Relaxed surfaces of InAl2N3 (Cmc21)

Miller indices refer to the conventional cell with roughly a = 9.7 Å, b = 5.6 Å, c = 5.2 Å. A slab's termination, or an adsorbate's site, needn't be the most stable one. Unless it was free, the lattice is the bulk crystal's, which may come from another functional.

A (100) slab (12 Al, 6 In and 18 N atoms), relaxed in LDA with the first 12 atoms held:
36
Lattice="5.1664 0 0 0 5.5631 0 0 0 27.1911" pbc="T T F"
Al 2.612 0.91 12.007
Al 0.029 4.653 12.007
N 4.495 0.83 12.13
N 1.912 4.733 12.13
N 1.912 1.952 13.402
N 4.495 3.611 13.402
Al 0.029 1.872 13.526
Al 2.612 3.691 13.526
In 2.59 0.989 15.185
N 4.746 1.111 15.185
N 2.163 4.452 15.185
In 0.007 4.574 15.185
N 1.865 1.946 7.302
N 4.449 3.617 7.302
Al 0.096 2.036 7.411
Al 2.679 3.527 7.411
N 4.481 0.831 8.557
Al 2.596 0.9 8.628
Al 0.013 4.663 8.628
N 1.898 4.732 8.557
N 2.17 1.656 10.339
N 4.753 3.907 10.339
In 0.009 1.797 10.363
In 2.592 3.766 10.363
Al 0.033 1.872 16.838
Al 2.616 3.691 16.838
N 1.918 1.95 16.965
N 4.501 3.613 16.965
N 4.494 0.819 18.246
N 1.911 4.744 18.246
Al 2.614 0.917 18.394
Al 0.03 4.646 18.394
In 0.106 1.86 19.94
In 2.689 3.703 19.94
N 2.17 1.683 20.042
N 4.753 3.88 20.042

A (110) slab (12 Al, 6 In and 18 N atoms), relaxed in LDA:
36
Lattice="5.1664 0 0 0 5.5794 0 0 0 27.2158" pbc="T T F"
N 1.88 5.311 7.199
N 4.706 3.347 7.308
In 2.653 3.408 7.309
Al 0.134 5.037 7.412
N 4.479 0.577 8.617
Al 2.597 0.515 8.711
Al 0.016 2.307 8.764
N 1.898 2.24 8.931
N 2.164 5.036 10.236
N 4.493 3.05 10.381
Al 2.609 3.212 10.396
In 0 5.082 10.369
Al 0.023 2.371 11.983
N 1.907 2.519 11.992
In 2.583 0.494 12.059
N 4.741 0.557 12.172
N 4.491 3.346 13.432
Al 2.608 3.28 13.561
Al 0.025 5.073 13.655
N 1.908 5.006 13.784
N 2.157 2.216 15.043
N 4.49 0.255 15.224
Al 2.606 0.402 15.232
In 0 2.279 15.157
In 2.583 3.271 16.847
Al 0.025 5.141 16.82
N 1.91 5.303 16.835
N 4.747 3.317 16.98
N 4.481 0.533 18.284
Al 2.599 0.467 18.452
Al 0.013 2.258 18.505
N 1.895 2.197 18.599
Al 2.718 3.315 19.804
In 0.07 4.945 19.907
N 2.123 5.006 19.908
N 4.463 3.042 20.017

A (010) slab (16 Al, 8 In and 24 N atoms), relaxed in LDA:
48
Lattice="5.1664 0 0 0 9.6731 0 0 0 23.8069" pbc="T T F"
N 4.465 1.788 7.219
N 4.465 7.886 7.219
Al 2.749 1.637 7.549
In 2.704 4.837 7.489
N 4.739 4.837 7.505
Al 2.749 8.036 7.549
N 2.109 0 8.013
In 5.153 0 7.99
Al 5.163 3.18 8.156
Al 5.163 6.493 8.156
N 1.882 3.063 8.291
N 1.882 6.61 8.291
N 4.483 3.054 9.961
N 4.483 6.619 9.961
Al 2.612 3.183 10.073
Al 2.612 6.49 10.073
In 2.597 0 10.169
N 4.741 0 10.212
N 2.145 4.837 10.793
In 5.154 4.837 10.892
Al 0.011 1.651 10.97
Al 0.011 8.022 10.97
N 1.896 1.782 11.079
N 1.896 7.891 11.079
N 4.479 1.782 12.728
N 4.479 7.891 12.728
Al 2.594 1.651 12.837
Al 2.594 8.022 12.837
In 2.571 4.837 12.915
N 4.728 4.837 13.014
In 0.014 0 13.638
N 2.158 0 13.595
Al 0.028 3.183 13.734
Al 0.028 6.49 13.734
N 1.9 3.054 13.846
N 1.9 6.619 13.846
N 4.465 3.063 15.515
N 4.465 6.61 15.515
Al 2.58 3.18 15.651
Al 2.58 6.493 15.651
In 2.57 0 15.817
N 4.693 0 15.794
Al 0.165 1.637 16.258
In 0.12 4.837 16.318
N 2.155 4.837 16.302
Al 0.165 8.036 16.258
N 1.882 1.788 16.588
N 1.882 7.886 16.588

A (310) slab (16 Al, 8 In and 24 N atoms), relaxed in LDA:
48
Lattice="5.1664 0 0 0 9.645 0 0 0 23.8353" pbc="T T F"
N 2.165 3.874 7.195
N 1.885 7.412 7.233
In 0.124 3.954 7.349
N 1.876 0.811 7.534
Al 0.16 7.322 7.534
Al 0.127 0.77 7.636
N 4.456 8.845 8.022
In 2.573 5.69 8.131
Al 2.568 8.867 8.085
Al 2.573 2.363 8.169
N 4.462 2.258 8.294
N 4.704 5.77 8.27
N 1.904 2.585 9.964
N 2.165 8.69 9.976
Al 0.032 2.463 10.061
Al 0.03 5.609 10.124
In 0.019 8.787 10.115
N 1.902 5.63 10.246
N 4.483 4.02 10.79
Al 2.598 4.032 10.913
In 2.575 0.862 11.003
Al 2.599 7.191 10.997
N 4.734 0.971 11.088
N 4.484 7.049 11.09
N 2.151 3.842 12.747
N 1.901 7.409 12.745
In 5.158 3.951 12.833
Al 0.015 7.267 12.839
Al 0.014 0.781 12.923
N 1.9 0.793 13.045
N 4.485 8.828 13.589
In 2.602 5.671 13.72
Al 2.614 8.849 13.711
Al 2.615 2.35 13.775
N 4.487 2.228 13.872
N 4.749 5.768 13.859
N 1.878 2.555 15.541
N 2.121 8.688 15.565
Al 5.156 2.45 15.666
Al 5.152 5.591 15.75
In 5.156 8.768 15.704
N 1.873 5.613 15.814
Al 2.71 4.043 16.199
N 4.459 4.002 16.301
Al 2.743 7.137 16.302
In 2.707 0.859 16.486
N 4.748 0.939 16.64
N 4.468 7.047 16.602
